Relaxed structures from a DFT study of In on Ru's site at the basal ⟨a⟩ edge dislocation in Ru (P63/mmc)

They can include metastable forms and reference structures, such as a clean host or a free molecule. Learned potentials proposed many of the starting structures, and made any amorphous part.

The defect in the dipole's cell (InRu743), relaxed in PBEsol with the first 500 atoms held:
744
Lattice="41.8698 0 0 0.0729 25.5336 2.3305 0 0 9.3219" pbc="T T T"
Ru 9.901 5.577 0.554
Ru 4.471 1.298 0.74
Ru 15.733 1.311 0.733
Ru 7.262 1.406 0.698
Ru 10.095 1.443 0.69
Ru 12.938 1.419 0.696
Ru 4.173 5.471 0.749
Ru 16.022 5.474 0.738
Ru 7.103 5.578 0.681
Ru 13.245 5.621 0.669
Ru 26.88 0.746 0.822
Ru 29.653 0.678 0.839
Ru 32.44 0.684 0.839
Ru 35.215 0.752 0.82
Ru 24.102 0.865 0.804
Ru 37.989 0.869 0.803
Ru 21.319 1.009 0.784
Ru 40.768 1.008 0.784
Ru 1.676 1.15 0.764
Ru 18.534 1.159 0.763
Ru 29.698 4.915 0.788
Ru 32.416 4.92 0.789
Ru 26.981 4.971 0.786
Ru 35.134 4.976 0.785
Ru 24.264 5.072 0.781
Ru 37.849 5.077 0.781
Ru 21.541 5.201 0.775
Ru 40.57 5.202 0.775
Ru 1.43 5.335 0.768
Ru 18.815 5.339 0.767
Ru 8.628 3.496 1.405
Ru 11.547 3.532 1.365
Ru 0.19 3.17 1.537
Ru 20.036 3.173 1.536
Ru 2.963 3.311 1.514
Ru 17.249 3.324 1.504
Ru 5.788 3.47 1.456
Ru 14.428 3.473 1.461
Ru 36.436 7.144 1.549
Ru 38.963 11.541 1.546
Ru 28.304 2.821 1.577
Ru 31.051 2.791 1.58
Ru 33.801 2.825 1.576
Ru 25.554 2.906 1.566
Ru 36.548 2.911 1.566
Ru 22.799 3.031 1.552
Ru 39.3 3.033 1.553
Ru 39.115 7.257 1.551
Ru 20.35 7.39 1.56
Ru 41.782 7.389 1.557
Ru 2.553 7.53 1.575
Ru 17.712 7.539 1.58
Ru 5.15 7.698 1.622
Ru 15.136 7.723 1.636
Ru 41.578 11.687 1.561
Ru 2.316 11.837 1.58
Ru 17.971 11.848 1.583
Ru 4.92 11.984 1.602
Ru 15.368 11.998 1.605
Ru 7.533 12.089 1.621
Ru 10.146 12.115 1.636
Ru 12.755 12.094 1.623
Ru 41.43 16 1.55
Ru 2.19 16.139 1.56
Ru 4.835 16.262 1.568
Ru 7.493 16.35 1.574
Ru 15.468 16.273 1.569
Ru 10.153 16.38 1.577
Ru 12.812 16.356 1.575
Ru 7.663 7.888 1.708
Ru 12.62 7.874 1.74
Ru 10.159 7.818 1.769
Ru 11.422 5.6 2.842
Ru 8.68 5.588 2.918
Ru 8.665 1.425 3.028
Ru 11.523 1.447 3.008
Ru 14.332 1.374 3.049
Ru 5.598 5.536 3.048
Ru 25.491 0.802 3.143
Ru 36.601 0.806 3.144
Ru 22.711 0.936 3.125
Ru 39.378 0.937 3.123
Ru 0.287 1.079 3.105
Ru 19.927 1.083 3.104
Ru 3.072 1.224 3.084
Ru 17.135 1.235 3.081
Ru 5.876 1.366 3.051
Ru 31.057 4.91 3.119
Ru 33.775 4.941 3.117
Ru 25.622 5.018 3.114
Ru 36.492 5.023 3.114
Ru 22.904 5.135 3.109
Ru 39.209 5.138 3.109
Ru 0.062 5.268 3.103
Ru 20.179 5.269 3.102
Ru 2.804 5.402 3.094
Ru 17.424 5.408 3.087
Ru 14.637 5.551 3.055
Ru 39.031 9.393 3.096
Ru 41.662 9.532 3.106
Ru 2.405 9.682 3.123
Ru 17.877 9.694 3.126
Ru 41.514 13.845 3.095
Ru 2.259 13.991 3.11
Ru 4.883 14.128 3.126
Ru 15.413 14.139 3.127
Ru 7.516 14.218 3.138
Ru 12.781 14.225 3.141
Ru 10.149 14.255 3.145
Ru 41.309 18.143 3.099
Ru 2.106 18.274 3.105
Ru 18.208 18.285 3.106
Ru 4.784 18.389 3.108
Ru 15.529 18.399 3.109
Ru 7.47 18.469 3.11
Ru 10.157 18.503 3.111
Ru 12.845 18.476 3.11
Ru 38.25 22.219 3.148
Ru 41.029 22.362 3.119
Ru 1.918 22.499 3.104
Ru 18.419 22.509 3.104
Ru 4.67 22.621 3.091
Ru 15.664 22.633 3.09
Ru 7.418 22.709 3.08
Ru 10.166 22.745 3.076
Ru 12.916 22.717 3.08
Ru 28.269 0.706 3.165
Ru 31.045 0.668 3.172
Ru 33.83 0.711 3.159
Ru 4.992 9.849 3.151
Ru 15.295 9.866 3.158
Ru 7.577 9.971 3.202
Ru 10.145 9.992 3.228
Ru 12.716 9.982 3.209
Ru 10.095 3.496 3.707
Ru 12.965 3.523 3.729
Ru 4.374 3.387 3.818
Ru 15.847 3.402 3.819
Ru 7.219 3.535 3.766
Ru 6.004 24.78 3.836
Ru 14.339 24.794 3.835
Ru 8.776 24.852 3.818
Ru 11.563 24.857 3.816
Ru 29.679 2.797 3.911
Ru 32.426 2.8 3.909
Ru 26.929 2.857 3.902
Ru 35.174 2.863 3.902
Ru 24.178 2.965 3.89
Ru 37.924 2.969 3.89
Ru 21.42 3.101 3.875
Ru 40.679 3.101 3.876
Ru 1.574 3.241 3.858
Ru 18.645 3.248 3.851
Ru 35.094 7.098 3.878
Ru 37.776 7.198 3.88
Ru 21.679 7.32 3.885
Ru 40.451 7.322 3.884
Ru 1.236 7.458 3.894
Ru 19.028 7.463 3.896
Ru 3.858 7.61 3.922
Ru 16.419 7.627 3.931
Ru 40.271 11.614 3.884
Ru 1.012 11.762 3.901
Ru 3.618 11.914 3.922
Ru 16.671 11.926 3.925
Ru 6.225 12.043 3.942
Ru 14.065 12.057 3.946
Ru 40.121 15.926 3.873
Ru 0.873 16.07 3.886
Ru 3.511 16.205 3.895
Ru 16.792 16.215 3.895
Ru 6.163 16.311 3.901
Ru 14.141 16.321 3.902
Ru 8.823 16.374 3.906
Ru 11.482 16.376 3.906
Ru 39.795 20.197 3.889
Ru 0.649 20.329 3.881
Ru 3.369 20.455 3.876
Ru 16.955 20.466 3.876
Ru 6.086 20.557 3.871
Ru 8.803 20.618 3.868
Ru 11.521 20.618 3.868
Ru 14.239 20.567 3.871
Ru 36.747 24.236 3.919
Ru 39.541 24.381 3.892
Ru 0.451 24.524 3.873
Ru 19.899 24.53 3.872
Ru 3.228 24.663 3.855
Ru 17.116 24.674 3.852
Ru 6.408 7.809 3.983
Ru 13.884 7.835 4.021
Ru 8.841 12.116 3.961
Ru 11.449 12.112 3.962
Ru 8.9 7.882 4.086
Ru 11.399 7.853 4.086
Ru 10.269 5.571 5.209
Ru 13.051 5.58 5.301
Ru 21.319 1.009 5.445
Ru 40.768 1.008 5.445
Ru 1.677 1.151 5.426
Ru 18.533 1.158 5.423
Ru 4.471 1.296 5.399
Ru 15.732 1.314 5.398
Ru 7.263 1.408 5.362
Ru 10.099 1.441 5.35
Ru 12.938 1.415 5.354
Ru 29.699 4.918 5.45
Ru 32.417 4.917 5.449
Ru 26.981 4.971 5.446
Ru 35.133 4.976 5.447
Ru 24.264 5.072 5.442
Ru 37.85 5.078 5.442
Ru 21.542 5.2 5.436
Ru 40.57 5.203 5.437
Ru 1.424 5.335 5.429
Ru 18.805 5.34 5.428
Ru 4.2 5.466 5.408
Ru 16.055 5.485 5.403
Ru 6.974 5.611 5.356
Ru 37.711 9.328 5.423
Ru 40.349 9.462 5.431
Ru 1.101 9.605 5.444
Ru 19.177 9.613 5.447
Ru 40.21 13.77 5.416
Ru 0.951 13.918 5.433
Ru 3.57 14.062 5.449
Ru 39.986 18.074 5.423
Ru 0.77 18.21 5.434
Ru 3.444 18.335 5.437
Ru 16.87 18.346 5.438
Ru 6.126 18.435 5.439
Ru 14.188 18.442 5.44
Ru 8.813 18.493 5.441
Ru 11.502 18.498 5.441
Ru 0.54 22.431 5.442
Ru 19.799 22.439 5.442
Ru 3.295 22.563 5.428
Ru 17.041 22.574 5.428
Ru 6.044 22.671 5.416
Ru 8.793 22.734 5.408
Ru 11.54 22.739 5.406
Ru 14.29 22.681 5.415
Ru 26.879 0.745 5.482
Ru 29.655 0.68 5.501
Ru 32.442 0.682 5.499
Ru 35.215 0.753 5.481
Ru 24.102 0.865 5.465
Ru 37.99 0.869 5.463
Ru 3.703 9.761 5.466
Ru 16.585 9.782 5.469
Ru 6.28 9.925 5.505
Ru 14.003 9.938 5.516
Ru 16.725 14.076 5.45
Ru 6.198 14.183 5.463
Ru 8.833 14.246 5.474
Ru 14.098 14.19 5.466
Ru 11.465 14.251 5.474
Ru 39.644 22.291 5.46
Ru 8.864 9.995 5.552
Ru 11.425 9.997 5.553
Ru 8.654 3.524 6.037
Ru 5.778 3.46 6.131
Ru 11.563 3.492 6.06
Ru 14.411 3.491 6.104
Ru 10.173 24.868 6.145
Ru 28.303 2.821 6.237
Ru 31.052 2.791 6.241
Ru 33.8 2.825 6.238
Ru 25.555 2.905 6.227
Ru 36.549 2.911 6.227
Ru 22.8 3.03 6.213
Ru 39.301 3.033 6.214
Ru 0.189 3.17 6.199
Ru 20.034 3.174 6.195
Ru 2.968 3.313 6.171
Ru 17.253 3.323 6.17
Ru 36.436 7.144 6.209
Ru 39.115 7.258 6.212
Ru 20.35 7.39 6.219
Ru 41.782 7.389 6.219
Ru 2.556 7.528 6.234
Ru 17.717 7.541 6.242
Ru 38.963 11.541 6.207
Ru 41.578 11.687 6.222
Ru 2.316 11.837 6.241
Ru 17.971 11.849 6.244
Ru 41.43 15.999 6.211
Ru 2.19 16.139 6.221
Ru 4.835 16.262 6.229
Ru 7.493 16.349 6.235
Ru 15.468 16.273 6.23
Ru 10.152 16.38 6.238
Ru 12.812 16.356 6.235
Ru 38.414 20.13 6.224
Ru 41.158 20.264 6.215
Ru 2.01 20.394 6.209
Ru 18.316 20.404 6.209
Ru 4.727 20.509 6.204
Ru 15.597 20.52 6.204
Ru 7.445 20.594 6.2
Ru 10.162 20.626 6.198
Ru 12.879 20.6 6.2
Ru 38.146 24.308 6.234
Ru 21.291 24.456 6.213
Ru 40.931 24.453 6.213
Ru 1.84 24.595 6.194
Ru 18.507 24.604 6.193
Ru 4.617 24.726 6.174
Ru 15.727 24.736 6.174
Ru 7.388 24.823 6.159
Ru 12.949 24.831 6.153
Ru 5.148 7.696 6.282
Ru 15.139 7.734 6.302
Ru 4.92 11.984 6.263
Ru 15.369 11.998 6.266
Ru 7.533 12.088 6.28
Ru 10.145 12.115 6.297
Ru 12.755 12.094 6.286
Ru 35.341 24.166 6.268
Ru 10.139 7.82 6.431
Ru 7.669 7.877 6.381
Ru 12.633 7.89 6.387
Ru 8.727 5.606 7.514
Ru 11.46 5.591 7.553
Ru 3.073 1.223 7.745
Ru 17.135 1.237 7.741
Ru 5.872 1.363 7.715
Ru 8.673 1.441 7.674
Ru 11.529 1.432 7.689
Ru 14.325 1.382 7.705
Ru 5.578 5.539 7.727
Ru 14.614 5.551 7.693
Ru 7.418 22.709 7.742
Ru 10.167 22.744 7.737
Ru 12.915 22.716 7.74
Ru 28.265 0.705 7.822
Ru 31.051 0.667 7.833
Ru 33.826 0.711 7.824
Ru 25.493 0.8 7.807
Ru 36.601 0.808 7.803
Ru 22.712 0.935 7.785
Ru 39.378 0.937 7.785
Ru 0.286 1.079 7.766
Ru 19.926 1.083 7.765
Ru 31.057 4.91 7.78
Ru 33.775 4.941 7.779
Ru 25.622 5.018 7.775
Ru 36.492 5.023 7.775
Ru 22.904 5.135 7.77
Ru 39.209 5.138 7.77
Ru 0.06 5.268 7.764
Ru 20.178 5.269 7.763
Ru 2.807 5.401 7.752
Ru 17.427 5.41 7.752
Ru 39.031 9.393 7.757
Ru 41.662 9.532 7.768
Ru 2.405 9.682 7.783
Ru 17.878 9.694 7.788
Ru 4.992 9.846 7.812
Ru 15.296 9.871 7.82
Ru 41.515 13.844 7.756
Ru 2.259 13.991 7.771
Ru 4.883 14.127 7.786
Ru 15.413 14.14 7.789
Ru 7.516 14.219 7.8
Ru 12.781 14.225 7.801
Ru 10.149 14.255 7.806
Ru 41.309 18.143 7.761
Ru 2.105 18.275 7.767
Ru 18.207 18.285 7.767
Ru 4.785 18.389 7.769
Ru 15.53 18.399 7.77
Ru 7.469 18.47 7.771
Ru 10.158 18.503 7.772
Ru 12.845 18.476 7.771
Ru 38.255 22.221 7.804
Ru 41.028 22.362 7.781
Ru 1.919 22.499 7.765
Ru 18.419 22.508 7.765
Ru 4.671 22.622 7.751
Ru 15.664 22.633 7.752
Ru 7.572 9.978 7.861
Ru 10.147 9.992 7.889
Ru 12.711 9.979 7.872
Ru 7.233 3.523 8.403
Ru 10.09 3.501 8.373
Ru 12.978 3.547 8.415
Ru 21.419 3.101 8.536
Ru 40.678 3.101 8.538
Ru 1.576 3.241 8.517
Ru 18.647 3.249 8.515
Ru 4.365 3.387 8.488
Ru 15.836 3.402 8.469
Ru 35.094 7.1 8.539
Ru 37.776 7.197 8.541
Ru 21.679 7.32 8.545
Ru 40.451 7.322 8.545
Ru 40.271 11.614 8.545
Ru 40.12 15.926 8.534
Ru 0.873 16.071 8.547
Ru 39.789 20.197 8.549
Ru 0.649 20.33 8.542
Ru 3.37 20.455 8.537
Ru 16.956 20.466 8.537
Ru 6.086 20.557 8.532
Ru 8.803 20.615 8.529
Ru 11.521 20.622 8.529
Ru 14.238 20.566 8.532
Ru 0.45 24.524 8.534
Ru 19.899 24.531 8.533
Ru 3.229 24.663 8.515
Ru 17.116 24.675 8.513
Ru 6.003 24.781 8.498
Ru 8.778 24.85 8.479
Ru 14.338 24.793 8.495
Ru 11.565 24.858 8.479
Ru 29.678 2.797 8.571
Ru 32.425 2.8 8.572
Ru 26.929 2.857 8.563
Ru 35.175 2.863 8.563
Ru 24.178 2.964 8.551
Ru 37.923 2.969 8.551
Ru 1.237 7.458 8.554
Ru 19.03 7.463 8.559
Ru 3.858 7.607 8.583
Ru 16.42 7.631 8.595
Ru 1.012 11.762 8.562
Ru 3.618 11.912 8.583
Ru 16.671 11.928 8.587
Ru 6.224 12.047 8.604
Ru 8.841 12.112 8.62
Ru 11.449 12.118 8.625
Ru 14.064 12.053 8.607
Ru 3.511 16.204 8.556
Ru 16.792 16.216 8.557
Ru 6.163 16.312 8.562
Ru 14.141 16.32 8.564
Ru 8.823 16.373 8.567
Ru 11.483 16.377 8.567
Ru 36.747 24.234 8.578
Ru 39.541 24.382 8.554
Ru 6.411 7.811 8.66
Ru 13.888 7.837 8.66
Ru 8.905 7.877 8.739
Ru 11.405 7.865 8.753
Ru 37.71 9.328 10.084
Ru 40.349 9.461 10.092
Ru 1.102 9.605 10.105
Ru 19.177 9.613 10.107
Ru 3.701 9.763 10.126
Ru 16.581 9.779 10.133
Ru 40.21 13.77 10.077
Ru 0.951 13.918 10.094
Ru 3.57 14.063 10.11
Ru 16.725 14.075 10.112
Ru 6.198 14.181 10.124
Ru 8.833 14.248 10.134
Ru 11.465 14.249 10.136
Ru 14.098 14.192 10.126
Ru 39.985 18.074 10.086
Ru 0.77 18.21 10.094
Ru 3.444 18.335 10.098
Ru 16.87 18.346 10.099
Ru 6.126 18.434 10.101
Ru 14.188 18.444 10.101
Ru 8.813 18.495 10.102
Ru 11.502 18.497 10.102
Ru 39.642 22.291 10.123
Ru 0.54 22.431 10.102
Ru 19.8 22.439 10.104
Ru 3.295 22.563 10.089
Ru 17.041 22.575 10.089
Ru 6.044 22.671 10.077
Ru 8.793 22.735 10.068
Ru 11.541 22.739 10.069
Ru 14.289 22.68 10.076
Ru 6.283 9.923 10.167
Ru 14.004 9.938 10.177
Ru 8.863 10.001 10.21
Ru 11.424 9.991 10.218
Ru 4.617 24.724 10.837
Ru 15.725 24.739 10.833
Ru 7.392 24.823 10.816
Ru 12.953 24.833 10.817
Ru 10.167 24.869 10.807
Ru 38.411 20.131 10.888
Ru 41.159 20.264 10.876
Ru 2.01 20.394 10.87
Ru 18.316 20.404 10.87
Ru 4.728 20.509 10.865
Ru 15.597 20.52 10.865
Ru 7.445 20.593 10.861
Ru 10.162 20.626 10.859
Ru 12.88 20.6 10.861
Ru 35.346 24.169 10.926
Ru 38.145 24.309 10.896
Ru 21.292 24.456 10.874
Ru 40.932 24.453 10.874
Ru 1.84 24.595 10.855
Ru 18.506 24.604 10.854
In 28.515 15.573 1.445
Ru 33.641 15.558 1.445
Ru 31.063 7.027 1.546
Ru 25.69 7.131 1.548
Ru 28.376 7.064 1.546
Ru 33.751 7.064 1.546
Ru 28.437 11.308 1.511
Ru 31.08 11.267 1.511
Ru 33.707 11.314 1.514
Ru 25.796 11.378 1.529
Ru 36.339 11.407 1.529
Ru 23.18 11.527 1.543
Ru 25.886 15.656 1.488
Ru 36.227 15.689 1.501
Ru 23.344 15.836 1.521
Ru 38.817 15.85 1.533
Ru 20.732 16.002 1.547
Ru 23.012 7.251 1.55
Ru 20.572 11.689 1.561
Ru 18.109 16.149 1.561
Ru 31.058 17.68 2.883
Ru 33.544 17.665 2.924
Ru 28.546 17.812 2.928
Ru 31.064 13.423 3.013
Ru 33.685 13.446 3.032
Ru 25.85 13.529 3.045
Ru 26.04 17.755 2.991
Ru 36.069 17.837 3.032
Ru 28.341 4.933 3.118
Ru 28.408 9.175 3.082
Ru 31.068 9.156 3.077
Ru 33.729 9.185 3.081
Ru 25.751 9.263 3.087
Ru 36.386 9.271 3.088
Ru 23.107 9.384 3.094
Ru 20.481 9.533 3.107
Ru 28.457 13.366 3.059
Ru 36.299 13.55 3.05
Ru 23.244 13.68 3.069
Ru 38.905 13.696 3.076
Ru 20.642 13.846 3.091
Ru 18.033 14.001 3.111
Ru 23.492 17.996 3.074
Ru 38.665 18.003 3.082
Ru 20.866 18.148 3.096
Ru 21.188 22.364 3.124
Ru 26.839 22.03 3.233
Ru 35.443 22.074 3.19
Ru 23.972 22.212 3.15
Ru 32.578 22.016 3.28
Ru 29.701 22.081 3.277
Ru 32.354 15.543 3.75
Ru 29.762 11.269 3.846
Ru 32.387 11.293 3.837
Ru 27.186 15.597 3.831
Ru 29.798 15.561 3.788
Ru 34.937 15.611 3.807
Ru 24.619 15.743 3.839
Ru 37.516 15.772 3.848
Ru 29.719 7.031 3.875
Ru 32.407 7.042 3.875
Ru 27.032 7.086 3.876
Ru 24.351 7.19 3.879
Ru 27.113 11.327 3.857
Ru 35.022 11.353 3.852
Ru 24.491 11.458 3.864
Ru 37.651 11.472 3.868
Ru 21.876 11.61 3.882
Ru 19.271 11.768 3.903
Ru 22.036 15.922 3.869
Ru 19.424 16.077 3.885
Ru 25.166 20.043 3.915
Ru 37.02 20.066 3.91
Ru 22.421 20.2 3.889
Ru 19.677 20.339 3.882
Ru 25.492 24.218 3.922
Ru 22.687 24.379 3.896
Ru 34.234 19.926 3.967
Ru 28.283 24.127 3.969
Ru 31.139 24.107 3.972
Ru 33.959 24.129 3.957
Ru 28.333 19.983 4.094
Ru 31.034 19.971 4.113
Ru 29.812 17.705 5.225
Ru 32.317 17.667 5.196
Ru 29.773 13.423 5.35
Ru 32.377 13.423 5.347
Ru 27.328 17.724 5.254
Ru 34.81 17.724 5.33
Ru 27.078 9.207 5.415
Ru 29.739 9.154 5.411
Ru 32.4 9.161 5.409
Ru 35.058 9.224 5.414
Ru 24.426 9.318 5.42
Ru 21.793 9.458 5.43
Ru 27.149 13.47 5.369
Ru 34.995 13.492 5.372
Ru 24.546 13.605 5.388
Ru 37.603 13.619 5.394
Ru 21.944 13.765 5.411
Ru 19.338 13.925 5.433
Ru 24.791 17.905 5.379
Ru 37.361 17.923 5.392
Ru 22.189 18.073 5.417
Ru 19.539 18.218 5.432
Ru 25.375 22.131 5.502
Ru 36.846 22.145 5.5
Ru 22.576 22.29 5.469
Ru 28.256 22.048 5.612
Ru 34.005 22.004 5.556
Ru 31.144 22.05 5.613
Ru 28.497 15.558 6.088
Ru 31.066 15.55 6.078
Ru 33.641 15.565 6.108
Ru 31.064 7.031 6.206
Ru 25.69 7.136 6.208
Ru 28.375 7.056 6.208
Ru 33.751 7.065 6.207
Ru 23.012 7.251 6.211
Ru 28.439 11.311 6.173
Ru 31.073 11.278 6.167
Ru 33.705 11.318 6.175
Ru 25.804 11.39 6.186
Ru 36.338 11.406 6.19
Ru 23.183 11.532 6.204
Ru 20.573 11.689 6.223
Ru 25.927 15.669 6.153
Ru 36.227 15.685 6.162
Ru 23.336 15.838 6.186
Ru 38.816 15.85 6.193
Ru 20.734 16.002 6.207
Ru 18.11 16.149 6.222
Ru 23.797 20.129 6.233
Ru 21.04 20.269 6.215
Ru 24.085 24.302 6.238
Ru 26.579 19.991 6.275
Ru 35.622 19.997 6.271
Ru 29.707 24.098 6.315
Ru 32.558 24.117 6.292
Ru 26.878 24.172 6.272
Ru 32.556 19.952 6.413
Ru 29.807 19.968 6.456
Ru 31.061 17.726 7.513
Ru 28.576 17.671 7.553
Ru 33.56 17.651 7.603
Ru 31.07 9.149 7.737
Ru 28.408 9.182 7.74
Ru 33.728 9.185 7.742
Ru 25.749 9.254 7.745
Ru 36.386 9.272 7.749
Ru 28.463 13.445 7.691
Ru 31.071 13.419 7.674
Ru 33.686 13.448 7.69
Ru 25.848 13.529 7.706
Ru 36.3 13.549 7.712
Ru 23.246 13.686 7.73
Ru 38.905 13.695 7.736
Ru 26.062 17.805 7.678
Ru 36.072 17.832 7.691
Ru 23.498 17.993 7.729
Ru 38.668 18.001 7.742
Ru 28.34 4.936 7.778
Ru 23.107 9.384 7.755
Ru 20.482 9.533 7.767
Ru 20.642 13.845 7.753
Ru 18.033 14.001 7.772
Ru 20.866 18.148 7.757
Ru 23.976 22.213 7.818
Ru 21.183 22.365 7.783
Ru 26.792 22.073 7.861
Ru 32.596 22.05 7.917
Ru 35.435 22.064 7.862
Ru 29.7 22.013 7.964
Ru 32.352 15.538 8.424
Ru 27.2 15.611 8.408
Ru 29.805 15.57 8.37
Ru 29.719 7.031 8.537
Ru 32.408 7.037 8.537
Ru 27.033 7.085 8.538
Ru 24.349 7.187 8.54
Ru 27.12 11.327 8.496
Ru 29.758 11.27 8.485
Ru 32.388 11.295 8.5
Ru 35.022 11.354 8.512
Ru 24.491 11.459 8.525
Ru 37.651 11.47 8.529
Ru 21.878 11.61 8.543
Ru 34.936 15.611 8.466
Ru 24.636 15.751 8.504
Ru 37.519 15.769 8.511
Ru 22.038 15.922 8.529
Ru 19.426 16.077 8.546
Ru 19.679 20.338 8.543
Ru 19.271 11.768 8.563
Ru 28.007 19.943 8.629
Ru 34.119 19.963 8.639
Ru 25.211 20.067 8.584
Ru 37.046 20.061 8.569
Ru 22.406 20.198 8.55
Ru 28.287 24.119 8.626
Ru 31.131 24.1 8.63
Ru 33.963 24.134 8.622
Ru 25.485 24.232 8.59
Ru 22.685 24.378 8.555
Ru 31.328 19.942 8.776
Ru 29.842 17.896 9.772
Ru 32.307 17.656 9.898
Ru 29.784 13.341 9.993
Ru 27.142 13.4 10.015
Ru 32.379 13.42 10.017
Ru 34.998 13.489 10.032
Ru 24.542 13.594 10.049
Ru 34.808 17.728 9.971
Ru 27.347 17.789 9.954
Ru 24.795 17.897 10.025
Ru 27.078 9.21 10.072
Ru 29.739 9.155 10.069
Ru 32.4 9.159 10.069
Ru 35.058 9.222 10.075
Ru 24.425 9.313 10.081
Ru 21.791 9.457 10.091
Ru 37.602 13.621 10.056
Ru 21.942 13.767 10.073
Ru 19.339 13.924 10.093
Ru 37.362 17.925 10.056
Ru 22.187 18.073 10.079
Ru 19.54 18.218 10.093
Ru 22.573 22.288 10.126
Ru 28.248 21.992 10.237
Ru 33.994 22.017 10.234
Ru 25.385 22.139 10.178
Ru 36.854 22.145 10.154
Ru 31.151 22.049 10.265
Ru 31.097 15.55 10.736
Ru 35.632 19.997 10.914
Ru 23.796 20.125 10.887
Ru 21.04 20.269 10.876
Ru 26.897 24.151 10.942
Ru 24.083 24.299 10.901
Ru 26.58 19.987 10.96
Ru 29.694 24.109 10.951
Ru 32.555 24.102 10.967
Ru 32.568 19.943 11.1
Ru 29.806 19.977 11.141
